Relaxed crystal structures

AcMgTl2 (Fm-3m), relaxed in r2SCAN:
{"group": "Fm-3m", "cell": {"a": 7.803}, "sites": [["Ac", "4a", 0, 0, 0], ["Mg", "4b", 0.5, 0.5, 0.5], ["Tl", "8c", 0.25, 0.25, 0.25]]}

ThMgZn2 (Fm-3m), relaxed in r2SCAN:
{"group": "Fm-3m", "cell": {"a": 6.982}, "sites": [["Th", "4a", 0, 0, 0], ["Mg", "4b", 0.5, 0.5, 0.5], ["Zn", "8c", 0.25, 0.25, 0.25]]}

ThMgCd2 (Fm-3m), relaxed in r2SCAN:
{"group": "Fm-3m", "cell": {"a": 7.359}, "sites": [["Th", "4a", 0, 0, 0], ["Mg", "4b", 0.5, 0.5, 0.5], ["Cd", "8c", 0.25, 0.25, 0.25]]}

UMgPt2 (Fm-3m), relaxed in r2SCAN:
{"group": "Fm-3m", "cell": {"a": 6.763}, "sites": [["U", "4a", 0, 0, 0], ["Mg", "4b", 0.5, 0.5, 0.5], ["Pt", "8c", 0.25, 0.25, 0.25]]}

UMgPt2 (Fm-3m), no spin, relaxed in r2SCAN:
{"group": "Fm-3m", "cell": {"a": 6.697}, "sites": [["U", "4a", 0, 0, 0], ["Mg", "4b", 0.5, 0.5, 0.5], ["Pt", "8c", 0.25, 0.25, 0.25]]}

UMgRh2 (Fm-3m), relaxed in r2SCAN:
{"group": "Fm-3m", "cell": {"a": 6.57}, "sites": [["U", "4a", 0, 0, 0], ["Mg", "4b", 0.5, 0.5, 0.5], ["Rh", "8c", 0.25, 0.25, 0.25]]}

ThMgAg2 (Fm-3m), relaxed in r2SCAN:
{"group": "Fm-3m", "cell": {"a": 7.144}, "sites": [["Th", "4a", 0, 0, 0], ["Mg", "4b", 0.5, 0.5, 0.5], ["Ag", "8c", 0.25, 0.25, 0.25]]}
